Relaxed point defects in ThSnI6 (P-31c)

Each is one defect in a periodic cell, named by the atoms that it adds and removes. Nearby atoms may have rearranged, and its site needn't be the most stable one. Unless it was free, the lattice is the bulk crystal's, which may come from another functional.

In in place of one Sn atom (I36InSn5Th6, charge -1), relaxed in r2SCAN+rVV10:
48
Lattice="11.3578 6.5575 0 0 13.1149 0 0 0 13.9951" pbc="T T T"
Sn 3.787 6.557 0
In 11.344 6.559 0.002
Sn 7.568 13.11 -0.001
I 6.329 10.798 1.748
I 2.514 4.268 1.762
I 6.403 6.58 1.761
I 2.438 8.798 1.77
I 9.916 8.882 1.833
I 2.724 13.165 1.81
I 10.186 13.18 1.751
I 6.189 15.333 1.763
I 10.047 17.258 1.817
Th 3.809 10.946 3.497
Th 11.331 10.928 3.502
Th 7.578 17.443 3.502
I 1.353 2.241 5.248
I 5.029 4.226 5.224
I 1.145 6.643 5.215
I 8.743 6.589 5.225
I 5.183 8.799 5.225
I 1.274 10.832 5.235
I 8.824 10.847 5.292
I 4.991 13.163 5.271
I 8.913 15.325 5.291
Sn 3.786 6.563 6.94
Sn -0.001 0.003 6.998
Sn 7.574 13.114 7.052
I 2.45 4.347 8.701
I 6.367 6.511 8.717
I 2.53 8.828 8.701
I 10.007 17.426 8.739
I 10.085 8.85 8.755
I 6.174 10.874 8.761
I 10.214 13.036 8.779
I 2.612 13.084 8.764
I 6.329 15.447 8.77
Th 3.779 2.227 10.492
Th 0.028 8.749 10.494
Th 7.546 8.729 10.491
I 1.313 2.408 12.18
I 5.167 4.332 12.233
I 1.173 6.494 12.238
I 8.628 6.496 12.166
I 5.029 8.868 12.241
I 1.431 10.8 12.161
I 8.921 10.87 12.224
I 4.957 13.084 12.226
I 8.847 15.398 12.232

In in place of one Sn atom (I36InSn5Th6, charge +1), relaxed in r2SCAN+rVV10:
48
Lattice="11.3578 6.5575 0 0 13.1149 0 0 0 13.9951" pbc="T T T"
Sn 7.575 13.122 0.006
In 11.352 19.664 0.005
I 2.536 4.211 1.719
I 6.403 6.656 1.739
I 10.095 8.65 1.688
I 2.379 8.777 1.73
I 6.268 10.821 1.736
I 2.459 13.138 1.653
I 10.211 13.12 1.75
I 6.227 15.395 1.744
I 10.173 17.528 1.703
Th 0.05 4.342 3.501
Th 7.552 4.427 3.493
Th 3.74 10.883 3.485
I 4.923 13.19 5.117
I 1.389 2.212 5.246
I 8.717 6.652 5.242
I 1.228 10.798 5.235
I 8.844 10.785 5.171
I 8.957 15.371 5.152
I 5.053 4.289 5.252
I 1.213 6.564 5.252
I 5.086 8.786 5.255
Sn 7.557 13.131 6.896
Sn 11.349 6.555 6.999
Sn 3.792 6.545 7.094
I 6.273 10.888 8.738
I 2.629 13.02 8.743
I 10.133 13.104 8.748
I 6.292 15.383 8.732
I 9.955 17.447 8.748
I 2.391 4.307 8.834
I 2.509 8.89 8.821
I 10.133 8.877 8.76
I 6.437 6.491 8.86
Th 7.617 8.787 10.505
Th 3.793 15.244 10.497
Th 11.303 15.325 10.494
I 5.134 4.281 12.235
I 1.145 6.544 12.241
I 5.088 8.844 12.248
I 4.952 13.008 12.249
I 1.188 2.137 12.298
I 8.898 6.529 12.335
I 8.978 10.891 12.262
I 1.258 11.022 12.3
I 8.825 15.462 12.288
Sn 3.781 6.54 13.981
